Relaxed structures from a DFT study of one Ti atom on free-standing monolayer InSe with one Se vacancy in the upper face

They can include metastable forms and reference structures, such as a clean host or a free molecule. Learned potentials proposed many of the starting structures, and made any amorphous part.

A slab (In32Se31Ti), relaxed in r2SCAN+rVV10:
64
Lattice="16.0297 0 0 -8.0149 13.8821 0 0 0 19" pbc="T T F"
Se -3.923 13.825 6.645
Se 3.919 13.825 6.645
Se -0.002 0.026 6.664
Se 2.027 3.506 6.686
Se 13.999 3.505 6.687
Se 6.026 3.496 6.814
Se 10 3.496 6.814
Se -0.002 6.932 6.786
Se -2.005 10.383 6.788
Se 2.001 10.383 6.787
Se -0.002 13.855 6.757
Se 4.043 6.972 6.86
Se 8.013 6.992 6.851
Se 11.984 6.972 6.859
Se 6.066 10.481 6.922
Se 9.96 10.48 6.922
In 2.07 1.136 7.867
In 13.954 1.135 7.868
In 6.006 1.135 8.008
In 10.02 1.136 8.008
In -0.001 4.586 7.981
In 3.984 4.621 8.041
In 12.043 4.621 8.042
In 8.013 4.675 8.103
In -1.995 8.091 8.083
In 1.99 8.091 8.083
In -0.002 11.546 8.053
In -3.981 11.588 8.073
In 3.977 11.589 8.072
In 6.031 8.159 8.156
In 9.995 8.159 8.156
In 8.013 11.747 8.273
In 2.097 0.797 10.635
In 13.93 0.797 10.635
In 6.049 1.147 10.792
In 9.978 1.147 10.792
In -0.002 4.577 10.769
In 4.025 4.578 10.839
In 12.001 4.579 10.84
In -0.001 11.53 10.845
In 8.013 4.701 10.89
In -1.994 8.055 10.866
In 1.99 8.055 10.866
In 6.046 8.211 10.943
In 9.979 8.212 10.943
In -3.971 11.549 10.87
In 3.968 11.549 10.869
In 8.014 12.352 11.074
Se 1.903 3.255 12.082
Se 14.124 3.254 12.082
Se 6.02 3.45 12.119
Se 10.006 3.45 12.118
Se -0.002 6.843 12.124
Se 4.008 6.899 12.123
Se 12.018 6.9 12.123
Se -1.986 10.36 12.147
Se 1.983 10.359 12.148
Se -6.083 10.594 12.103
Se 6.08 10.593 12.101
Se -3.896 13.875 12.127
Se -0.002 13.86 12.097
Se 3.892 13.874 12.126
Se 8.013 6.986 12.222
Ti -0.001 1.414 12.355

A slab (In32Se31Ti), relaxed in r2SCAN+rVV10:
64
Lattice="16.0297 0 0 -8.0149 13.8821 0 0 0 19" pbc="T T F"
Se 0.132 0.045 6.484
Se 2.038 3.588 6.504
Se -3.886 13.863 6.468
Se 6.057 3.489 6.643
Se 0.002 6.952 6.648
Se -5.981 10.376 6.58
Se -1.983 10.398 6.637
Se 8.089 0.007 6.705
Se -1.964 3.43 6.696
Se 10.055 3.45 6.72
Se 8.029 6.946 6.692
Se 12.034 6.902 6.699
Se 4.037 7.01 6.668
Se 2.018 10.434 6.702
Se 6.017 10.474 6.687
Se 12.12 0.01 6.786
In 2.168 1.238 7.764
In -4.004 11.607 7.834
In 8.112 11.67 7.831
In 6.012 1.151 7.884
In 0.052 4.623 7.914
In 4.019 4.649 7.866
In -1.993 8.097 7.936
In 1.992 8.1 7.937
In 10.046 8.117 7.939
In 6.042 8.161 7.918
In -0.015 11.565 7.949
In 10.087 1.145 7.992
In 14.239 1.113 8
In 8.039 4.623 7.959
In 12.083 4.588 7.983
In 4.016 11.573 7.995
In 1.816 1.244 10.551
In 4.012 4.639 10.649
In -4.135 11.62 10.624
In 7.875 11.873 10.622
In 14.977 0.931 10.7
In 5.881 1.161 10.672
In -0.005 4.603 10.712
In 8.032 4.615 10.746
In -2.056 8.093 10.72
In 1.925 8.051 10.721
In 6.009 8.064 10.708
In 9.987 8.137 10.725
In -0.135 11.556 10.731
In 9.937 1.154 10.776
In 12.094 4.511 10.765
In 3.778 11.484 10.782
Se 3.808 0.05 11.884
Se 14.118 3.255 11.936
Se 2.048 3.504 11.946
Se 9.839 10.535 11.893
Se 7.886 0.003 11.984
Se 5.99 3.47 11.96
Se -0.069 6.912 12.007
Se 3.99 6.946 11.963
Se 8.003 6.95 12.017
Se 11.985 6.901 11.978
Se -2.173 10.431 11.963
Se 10.028 3.453 12.055
Se 1.809 10.333 12.052
Se 5.782 10.32 12.242
Se 3.751 13.739 12.288
Ti 5.972 12.774 12.533

A slab (In32Se31Ti), relaxed in r2SCAN+rVV10:
64
Lattice="16.0297 0 0 -8.0149 13.8821 0 0 0 19" pbc="T T F"
Se -0.002 0.085 6.037
Se -5.949 10.345 6.142
Se 5.946 10.345 6.142
Se 3.987 0.004 6.314
Se 12.04 0.004 6.314
Se -2.003 3.469 6.318
Se 1.999 3.469 6.318
Se 4.004 6.915 6.337
Se 8.013 6.896 6.334
Se 12.022 6.915 6.337
Se -0.002 6.953 6.303
Se -1.996 10.415 6.3
Se 1.992 10.415 6.299
Se 8.013 0.008 6.382
Se 6.005 3.447 6.352
Se 10.021 3.447 6.352
Ti 8.013 11.599 6.881
In -4.043 11.55 7.527
In 4.04 11.55 7.526
In 1.914 1.112 7.564
In 5.972 1.135 7.628
In 10.055 1.135 7.628
In 14.113 1.113 7.564
In -0.002 4.637 7.582
In 3.989 4.602 7.61
In 8.013 4.589 7.625
In 12.038 4.602 7.61
In -2.003 8.103 7.579
In 2 8.104 7.579
In 6.018 8.12 7.554
In 10.008 8.12 7.554
In -0.002 11.552 7.601
In 8.014 11.358 9.625
In 6.029 8.048 10.349
In 9.997 8.048 10.349
In -4.042 11.592 10.314
In 4.038 11.592 10.313
In 1.541 1.027 10.364
In 14.485 1.027 10.365
In 5.911 1.134 10.419
In 10.115 1.134 10.419
In 3.972 4.572 10.394
In 8.013 4.552 10.413
In 12.054 4.572 10.393
In -0.002 4.669 10.37
In -2.009 8.122 10.368
In 2.006 8.122 10.367
In -0.002 11.569 10.385
Se 6.159 10.496 11.479
Se 9.867 10.496 11.48
Se 3.756 0.008 11.575
Se 8.013 0.007 11.64
Se 12.271 0.007 11.574
Se -1.947 3.397 11.612
Se 1.943 3.397 11.612
Se 4.007 6.937 11.639
Se 12.019 6.937 11.639
Se -2.053 10.446 11.64
Se 2.05 10.447 11.64
Se 5.981 3.442 11.699
Se 10.045 3.442 11.698
Se 8.013 6.901 11.657
Se -0.001 6.983 11.659
In 8.012 12.409 12.963

A slab (In32Se31Ti), relaxed in r2SCAN+rVV10:
64
Lattice="16.0297 0 0 -8.0149 13.8821 0 0 0 19" pbc="T T F"
Se 3.506 13.636 6.419
Ti 5.884 13.048 6.454
Se -7.8 13.703 6.674
Se 5.954 10.51 6.847
Se -5.905 10.318 6.857
Se 7.908 0.007 7.02
Se 5.967 3.466 6.978
Se 10.021 3.498 6.985
Se -0.016 6.858 7.025
Se 4.003 6.945 7.003
Se 12.067 6.855 7.008
Se 7.992 6.964 6.967
Se 1.932 10.323 6.957
Se -2.017 10.377 6.961
Se 3.936 0.001 7.06
Se 14.045 3.312 7.104
Se 1.962 3.45 7.086
In 9.996 1.143 8.166
In 7.973 4.624 8.237
In 10.062 8.067 8.217
In -0.043 11.54 8.242
In 3.837 11.594 8.236
In 5.929 1.176 8.311
In 3.991 4.618 8.304
In 12.068 4.556 8.313
In 1.961 8.048 8.286
In -1.991 8.079 8.278
In 5.999 8.075 8.283
In 8.173 11.434 8.265
In -4.008 11.53 8.269
In 1.932 1.139 8.404
In -0.053 4.577 8.385
In 14.023 0.991 8.519
In 10.157 1.166 10.987
In 7.968 4.627 11.024
In 10.033 8.133 10.999
In 0.039 11.583 11.021
In 4.092 11.71 11.02
In 5.911 1.177 11.087
In 3.955 4.583 11.096
In 12.061 4.648 11.097
In -1.967 8.132 11.069
In 2.036 8.149 11.062
In 6.05 8.216 11.076
In -3.978 11.569 11.069
In 8.286 11.907 11.082
In 1.435 0.815 11.187
In -0.017 4.675 11.18
In 14.453 1.374 11.306
Se 8.066 0.053 12.204
Se 6.169 10.611 12.184
Se 3.868 0.007 12.284
Se 12.209 0.114 12.285
Se 1.95 3.331 12.291
Se 9.999 3.47 12.258
Se -4.008 6.994 12.305
Se 4.048 6.978 12.298
Se 8.027 6.964 12.271
Se -5.958 10.383 12.348
Se -1.944 10.45 12.336
Se 2.102 10.499 12.278
Se 5.996 3.488 12.364
Se 0.051 7.031 12.381
Se -2.026 3.679 12.581

A slab (In32Se31Ti), relaxed in r2SCAN+rVV10:
64
Lattice="16.0297 0 0 -8.0149 13.8821 0 0 0 19" pbc="T T F"
Ti 5.929 12.681 6.193
Se -5.975 10.403 7.237
Se 5.931 10.352 7.2
Se 3.928 13.852 7.229
Se 7.97 0.013 7.344
Se 5.966 3.446 7.329
Se -1.992 3.495 7.255
Se 10.009 3.462 7.316
Se -3.992 6.944 7.305
Se 0.009 6.922 7.329
Se 3.997 6.9 7.342
Se 8.003 6.939 7.316
Se -2.018 10.431 7.331
Se 1.989 10.405 7.303
Se 1.95 3.408 7.406
Se 7.843 13.775 7.42
Se -4.092 13.87 7.406
In 5.944 1.149 8.649
In 3.967 4.579 8.649
In 7.978 4.607 8.582
In 12.053 4.627 8.566
In -1.988 8.107 8.593
In 1.991 8.09 8.603
In 10.038 8.124 8.56
In 3.953 11.532 8.63
In -0.015 11.562 8.604
In 9.902 1.205 8.658
In -0.046 4.622 8.663
In 5.995 7.982 8.655
In -4.043 11.532 8.659
In 1.967 1.138 8.797
In 13.877 1.289 8.783
In 8.051 11.343 8.766
In 10.047 8.117 11.348
In 5.899 1.135 11.441
In 3.933 4.555 11.441
In 7.969 4.601 11.368
In 12.051 4.644 11.352
In -1.958 8.127 11.381
In 2.055 8.153 11.385
In 6.065 8.199 11.449
In 0.068 11.591 11.385
In 4.17 11.66 11.416
In 1.31 0.762 11.519
In 10.127 1.157 11.452
In 0.001 4.659 11.468
In -3.992 11.554 11.465
In 14.457 1.332 11.607
In 8.378 11.849 11.587
Se 3.826 0.015 12.619
Se 8.034 0.029 12.629
Se 12.233 0.096 12.631
Se 1.933 3.324 12.622
Se 10.022 3.503 12.62
Se 8.044 6.93 12.614
Se -3.981 6.958 12.602
Se 4.043 6.955 12.63
Se 2.13 10.489 12.628
Se 6.199 10.547 12.634
Se 5.991 3.462 12.689
Se 0.062 7.017 12.67
Se -1.915 10.435 12.667
Se -2.045 3.666 12.807
Se -5.87 10.278 12.807

A slab (In32Se31Ti), relaxed in r2SCAN+rVV10:
64
Lattice="16.0297 0 0 -8.0149 13.8821 0 0 0 19" pbc="T T F"
Se 0.215 0.093 6.598
Se -3.858 13.881 6.598
Se 2.052 3.571 6.692
Se 5.912 10.325 6.669
Se 10.107 3.413 6.842
Se 6.092 3.466 6.799
Se -1.932 3.577 6.761
Se 8.039 6.91 6.811
Se -0.024 6.976 6.784
Se 4.018 6.982 6.821
Se -2.049 10.415 6.816
Se 0.1 13.856 6.825
Se 11.992 6.931 6.871
Se 1.943 10.396 6.853
Se 9.862 10.48 6.923
Se 4.21 13.802 7.342
In 6.052 1.127 8.037
In 2.24 1.228 7.959
In 4.056 4.634 8.022
In -4.062 11.658 8.005
In 7.757 11.748 7.998
In 14.512 1.397 8.1
In 8.092 4.603 8.095
In 12.081 4.605 8.143
In 0.095 4.685 8.084
In -2.022 8.109 8.099
In 1.972 8.061 8.097
In 6.055 8.098 8.076
In 9.987 8.13 8.114
In -0.059 11.565 8.126
In 10.008 1.167 8.211
In 3.993 11.231 8.22
Ti 5.238 13.382 9.779
In 5.934 1.151 10.837
In 1.967 1.355 10.766
In 4.084 4.672 10.796
In -4.187 11.696 10.779
In 12.118 4.485 10.937
In 0.035 4.625 10.892
In 8.106 4.596 10.885
In 1.899 8.011 10.883
In -2.09 8.097 10.879
In 6.025 8.086 10.877
In 9.93 8.157 10.89
In -0.17 11.551 10.913
In 7.451 11.845 10.931
In 15.239 1.011 11.017
In 9.928 1.092 10.976
In 3.819 11.223 11.156
Se 9.677 10.66 11.894
Se 4.006 13.733 12.001
Se 3.87 0.085 12.108
Se -1.857 3.282 12.131
Se 6.05 3.471 12.094
Se 2.126 3.613 12.142
Se 11.952 6.906 12.118
Se 3.988 6.958 12.104
Se -2.247 10.439 12.108
Se 10.069 3.414 12.223
Se -0.108 6.92 12.18
Se 8.003 6.905 12.172
Se -0.129 13.85 12.205
Se 1.716 10.262 12.276
Se 5.91 10.226 12.402

A slab (In32Se31Ti, net moment 2 μB), relaxed in r2SCAN+rVV10:
64
Lattice="16.0297 0 0 -8.0149 13.8821 0 0 0 19" pbc="T T F"
Se 1.997 3.558 6.742
Se -5.907 10.315 6.658
Se 5.932 10.374 6.745
Se -3.872 13.839 6.66
Se 3.975 6.959 6.839
Se 8.112 0.006 6.867
Se 6.012 3.469 6.881
Se -0.01 6.902 6.933
Se 8.016 6.94 6.881
Se 12.065 6.854 6.865
Se -1.973 10.393 6.897
Se 2.032 10.438 6.934
Se 10.06 3.446 6.959
Se -1.956 3.396 7.072
Se 4.094 13.876 7.074
Se -7.912 13.822 7.555
Ti 14.008 1.166 8.044
In -4.042 11.587 8.039
In 6.055 1.108 8.089
In 3.984 4.656 8.109
In 5.974 8.103 8.109
In 10.082 8.084 8.088
In 2.464 1.357 8.169
In 8.01 4.629 8.155
In -2.019 8.079 8.169
In 1.992 8.103 8.168
In 8.072 11.068 8.17
In 0.009 11.591 8.169
In 10.019 1.177 8.301
In 0.122 4.607 8.261
In 12.005 4.618 8.299
In 4.084 11.471 8.263
In 15.621 0.235 10.295
In 13.152 1.66 10.57
In -4.137 11.642 10.843
In 5.92 1.15 10.89
In 2.019 1.362 10.947
In 3.949 4.672 10.905
In 7.973 4.651 10.931
In 5.943 8.125 10.905
In 9.978 8.179 10.889
In 7.845 11.452 10.949
In -0.037 4.625 11.049
In -2.069 8.132 10.951
In 1.957 8.124 10.957
In -0.062 11.607 10.951
In 9.865 1.144 11.088
In 11.957 4.765 11.086
In 3.99 11.601 11.051
Se 5.951 3.478 12.149
Se 7.979 6.989 12.148
Se -2.125 10.48 12.142
Se 3.92 0.03 12.198
Se -0.061 6.992 12.235
Se 3.968 6.963 12.207
Se 1.927 10.437 12.236
Se 9.949 10.471 12.199
Se 7.855 -0.001 12.298
Se 11.936 0.039 12.311
Se 9.941 3.515 12.275
Se 13.949 3.524 12.309
Se 2.02 3.587 12.342
Se -4.087 7.078 12.296
Se 5.918 10.338 12.341

A slab (In32Se31Ti, net moment 2 μB), relaxed in r2SCAN+rVV10:
64
Lattice="16.0297 0 0 -8.0149 13.8821 0 0 0 19" pbc="T T F"
Se 0.001 0.001 6.693
Se -2.029 3.554 6.848
Se -5.953 10.35 6.849
Se 5.95 10.351 6.85
Se 3.923 13.862 6.849
Se 8.014 0.004 6.937
Se 6.011 3.472 6.938
Se 10.015 3.472 6.94
Se 2.025 3.553 6.85
Se -0.002 6.932 6.945
Se 4.009 6.94 6.935
Se 8.013 6.939 6.939
Se 12.017 6.94 6.936
Se -2.014 10.417 6.944
Se 2.011 10.417 6.946
Se -3.926 13.862 6.85
In 2.095 1.211 8.015
In 13.932 1.211 8.012
In 8.013 11.462 8.013
In 6.02 1.159 8.214
In 10.008 1.158 8.215
In -0.002 4.605 8.21
In 4.012 4.637 8.213
In 8.013 4.628 8.213
In 12.015 4.636 8.214
In -2.005 8.099 8.208
In 2.002 8.098 8.209
In 6.005 8.089 8.214
In 10.021 8.089 8.214
In -4.029 11.58 8.21
In -0.002 11.568 8.208
In 4.026 11.581 8.211
Ti 16.027 0 9.411
In 5.981 1.161 11.002
In 10.046 1.159 11.004
In -0.003 4.578 11.013
In 3.994 4.603 11.001
In 8.013 4.628 10.996
In 12.033 4.602 11.002
In -2.007 8.098 10.989
In 2.003 8.098 10.989
In 6.026 8.122 11.003
In 10 8.122 11.002
In -4.052 11.593 11.012
In -0.002 11.57 10.989
In 4.049 11.594 11.014
In 1.759 1.018 11.21
In 14.265 1.018 11.211
In 8.012 11.846 11.209
Se 8.013 0.009 12.248
Se -0.002 6.925 12.246
Se 4.013 6.937 12.248
Se 12.013 6.937 12.248
Se -2.02 10.42 12.247
Se 2.015 10.42 12.246
Se 3.992 0.012 12.303
Se 12.033 0.011 12.307
Se 2.005 3.455 12.303
Se 6.011 3.472 12.273
Se 10.015 3.472 12.272
Se 14.021 3.454 12.306
Se 8.013 6.94 12.274
Se 6.025 10.417 12.306
Se 10.001 10.418 12.305

A slab (In32Se31Ti), relaxed in r2SCAN+rVV10:
64
Lattice="16.0297 0 0 -8.0149 13.8821 0 0 0 19" pbc="T T F"
Se -1.993 3.483 6.697
Se 1.99 3.487 6.688
Se -3.99 13.834 6.746
Se 6.005 3.435 6.788
Se 10.022 3.434 6.789
Se -0.001 6.939 6.793
Se 4.002 6.929 6.762
Se 8.013 6.912 6.802
Se 12.026 6.925 6.762
Se -2.02 10.401 6.809
Se 2.018 10.402 6.81
Se 3.991 13.833 6.754
Se 0.001 13.857 6.782
Se 6.085 10.428 6.886
Se 9.943 10.425 6.882
Se 8.02 13.766 7.003
In 2.058 1.194 8.009
In 13.981 1.185 8.007
In 0.001 4.599 8.02
In 3.981 4.604 8.017
In 12.045 4.604 8.021
In 6.001 8.084 8.047
In 10.027 8.083 8.045
In 5.999 1.112 8.051
In 10.029 1.113 8.055
In 8.013 4.591 8.055
In -2.016 8.08 8.06
In 2.012 8.081 8.06
In -4.046 11.545 8.064
In 4.044 11.543 8.07
In -0.001 11.552 8.066
In 8.017 11.481 8.501
In 5.999 1.111 10.84
In 10.023 1.112 10.843
In 2.059 1.241 10.798
In 13.956 1.241 10.797
In -0.001 4.609 10.819
In 3.982 4.584 10.808
In 8.013 4.561 10.837
In 12.041 4.586 10.812
In 5.979 7.976 10.83
In 10.044 7.977 10.829
In -2.015 8.086 10.844
In 2.009 8.085 10.845
In -0.003 11.547 10.849
In -4.024 11.585 10.858
In 4.018 11.582 10.864
Ti 8.005 10.617 11.276
In 8.013 13.255 11.36
Se 5.986 3.433 12.097
Se 10.037 3.433 12.101
Se -0.003 6.924 12.1
Se 3.981 6.872 12.126
Se 8.013 6.873 12.13
Se 12.043 6.874 12.128
Se -2.012 10.401 12.121
Se 2.003 10.4 12.123
Se -0.004 13.858 12.129
Se 3.989 -0.001 12.159
Se -1.992 3.483 12.151
Se 1.989 3.485 12.153
Se 4.019 13.881 12.163
Se -5.849 10.232 12.302
Se 5.836 10.225 12.312

A slab (In32Se31Ti, net moment 2 μB), relaxed in r2SCAN+rVV10:
64
Lattice="16.0297 0 0 -8.0149 13.8821 0 0 0 19" pbc="T T F"
Se 2.406 3.577 5.939
Ti 0.69 2.743 7.216
Se 0.079 0.205 7.306
Se 12.084 0.027 7.539
Se 5.909 3.425 7.544
Se 3.914 6.9 7.538
Se 7.998 6.936 7.468
Se 1.999 10.438 7.518
Se -1.823 3.486 7.591
Se 10.055 3.482 7.555
Se -0.035 6.938 7.596
Se -4.002 6.955 7.615
Se -6.01 10.44 7.581
Se -1.995 10.39 7.593
Se 6.051 10.457 7.552
Se -3.989 13.813 7.578
Se 0.037 13.876 7.555
In 3.466 4.346 8.395
In 7.939 4.624 8.749
In 5.97 8.058 8.743
In 6.024 1.124 8.816
In 10.056 1.158 8.816
In 1.97 8.137 8.814
In 9.952 8.1 8.819
In 0.013 11.567 8.845
In 4.007 11.572 8.799
In 8.05 11.68 8.838
In 14.094 1.109 8.862
In 12.032 4.653 8.871
In -1.983 8.102 8.907
In -3.981 11.541 8.888
In 2.173 1.207 8.955
In 0.247 4.754 9.075
In 3.804 4.474 11.289
In 7.975 4.634 11.533
In 5.992 8.091 11.526
In 5.973 1.111 11.603
In 10.064 1.135 11.599
In 1.926 8.094 11.606
In 9.93 8.146 11.609
In 3.97 11.539 11.583
In -0.015 11.552 11.639
In 14.347 0.888 11.677
In 1.861 0.96 11.734
In 12.064 4.53 11.67
In -1.996 8.089 11.692
In -4.021 11.578 11.667
In 7.904 12.029 11.673
In -0.056 4.665 11.82
Se 5.883 3.504 12.681
Se 3.961 6.797 12.653
Se 9.969 3.459 12.849
Se 11.963 6.918 12.848
Se 6.028 10.436 12.787
Se 9.864 10.544 12.801
Se 4.101 13.86 12.837
Se 8.03 0.007 12.876
Se 1.961 3.338 12.915
Se 14.034 3.263 12.932
Se 7.958 6.927 12.861
Se -2.025 10.413 12.945
Se 1.997 10.399 12.909
Se -4.02 13.855 12.998
Se -0.013 7.001 13.061

A slab (In32Se31Ti), relaxed in r2SCAN+rVV10:
64
Lattice="16.0297 0 0 -8.0149 13.8821 0 0 0 19" pbc="T T F"
Se -0.013 0.047 6.689
Se -5.966 10.393 6.85
Se 5.938 10.392 6.847
Se 4.079 0.019 6.851
Se 8.002 0.046 6.941
Se 11.926 0.02 6.853
Se 6 3.513 6.949
Se 10.004 3.514 6.948
Se -2.042 3.594 6.85
Se 2.016 3.592 6.851
Se -4.024 6.981 6.934
Se -0.013 6.969 6.945
Se 3.998 6.98 6.935
Se 8.002 6.977 6.938
Se -2.024 10.458 6.939
Se 1.997 10.458 6.938
In 2.083 1.248 8.015
In 13.923 1.251 8.015
In 7.999 11.507 8.011
In 6.007 1.197 8.221
In 9.997 1.198 8.221
In -0.013 4.641 8.209
In 3.998 4.679 8.218
In 8.002 4.67 8.221
In 12.005 4.679 8.218
In -2.017 8.141 8.204
In 1.991 8.141 8.204
In 5.995 8.13 8.212
In 10.009 8.13 8.212
In -4.039 11.62 8.208
In -0.013 11.608 8.206
In 4.012 11.619 8.208
Ti -0.013 0.04 9.414
In 5.967 1.198 11.009
In 10.035 1.199 11.009
In -0.013 4.613 11.013
In 3.981 4.638 11.006
In 12.022 4.638 11.006
In 8.002 4.662 11.005
In -2.018 8.138 10.984
In 1.992 8.137 10.984
In 6.015 8.157 11.001
In 9.989 8.156 11.001
In -4.063 11.632 11.011
In -0.013 11.61 10.987
In 4.037 11.631 11.011
In 1.745 1.059 11.217
In 14.256 1.055 11.217
In 8.004 11.884 11.208
Se -4.026 6.975 12.246
Se -0.014 6.964 12.24
Se 4.001 6.976 12.246
Se -2.03 10.459 12.244
Se 2.004 10.458 12.244
Se 3.977 0.047 12.309
Se 8.001 0.047 12.251
Se 12.024 0.046 12.308
Se 1.992 3.494 12.311
Se 5.997 3.509 12.281
Se 10.006 3.51 12.281
Se 14.011 3.492 12.309
Se 8.001 6.977 12.275
Se 6.015 10.455 12.301
Se 9.99 10.453 12.302

A slab (In32Se31Ti), relaxed in r2SCAN+rVV10:
64
Lattice="16.0297 0 0 -8.0149 13.8821 0 0 0 19" pbc="T T F"
Se 3.716 13.739 6.533
Se 0.014 7.046 6.844
Se -6.012 10.425 6.837
Se -1.992 10.394 6.811
Se 1.987 10.372 6.806
Se 6.042 10.403 6.844
Se -3.918 13.791 6.848
Se -0.062 13.873 6.827
Se -0.039 0.066 6.89
Se -1.94 3.516 6.916
Se 5.945 3.463 6.901
Se 10.014 3.488 6.889
Se 3.997 6.873 6.929
Se 7.994 6.933 6.857
Se 12.016 6.937 6.891
Se 1.881 3.36 7.122
In 13.552 0.936 7.961
In 3.992 11.541 8.035
In 9.961 1.128 8.076
In 7.975 4.631 8.144
In 9.988 8.124 8.118
In 0 11.552 8.103
In 6.028 1.156 8.186
In 12.041 4.622 8.178
In -0.049 4.925 8.242
In -2.036 8.139 8.155
In 2.046 8.13 8.172
In 6.009 8.107 8.15
In -3.987 11.464 8.163
In 8.026 11.601 8.21
In 2.222 0.855 8.289
In 3.962 4.579 8.261
Ti -0.182 2.168 8.687
In 4.138 11.659 10.826
In 10.108 1.171 10.874
In 14.262 1.454 10.903
In 7.961 4.632 10.93
In -1.974 8.121 10.943
In 9.993 8.144 10.902
In 6.052 8.166 10.942
In 0.067 11.578 10.89
In 5.966 1.139 10.969
In 3.925 4.531 11.049
In 12.019 4.666 10.972
In 2.058 8.13 10.951
In -3.963 11.549 10.957
In 8.247 11.915 11.05
In 1.333 0.805 11.085
In -0.055 4.54 11.103
Se 3.876 0.014 12.083
Se 8.084 0.013 12.143
Se 12.257 0.112 12.061
Se 2.132 10.495 12.134
Se 6.149 10.563 12.113
Se 9.989 3.468 12.163
Se 4.037 6.941 12.207
Se 8.021 6.95 12.204
Se -4.019 7.007 12.177
Se 0.045 6.963 12.194
Se -5.946 10.396 12.247
Se -1.911 10.433 12.208
Se 1.92 3.264 12.261
Se 6.001 3.444 12.257
Se 13.915 3.624 12.467
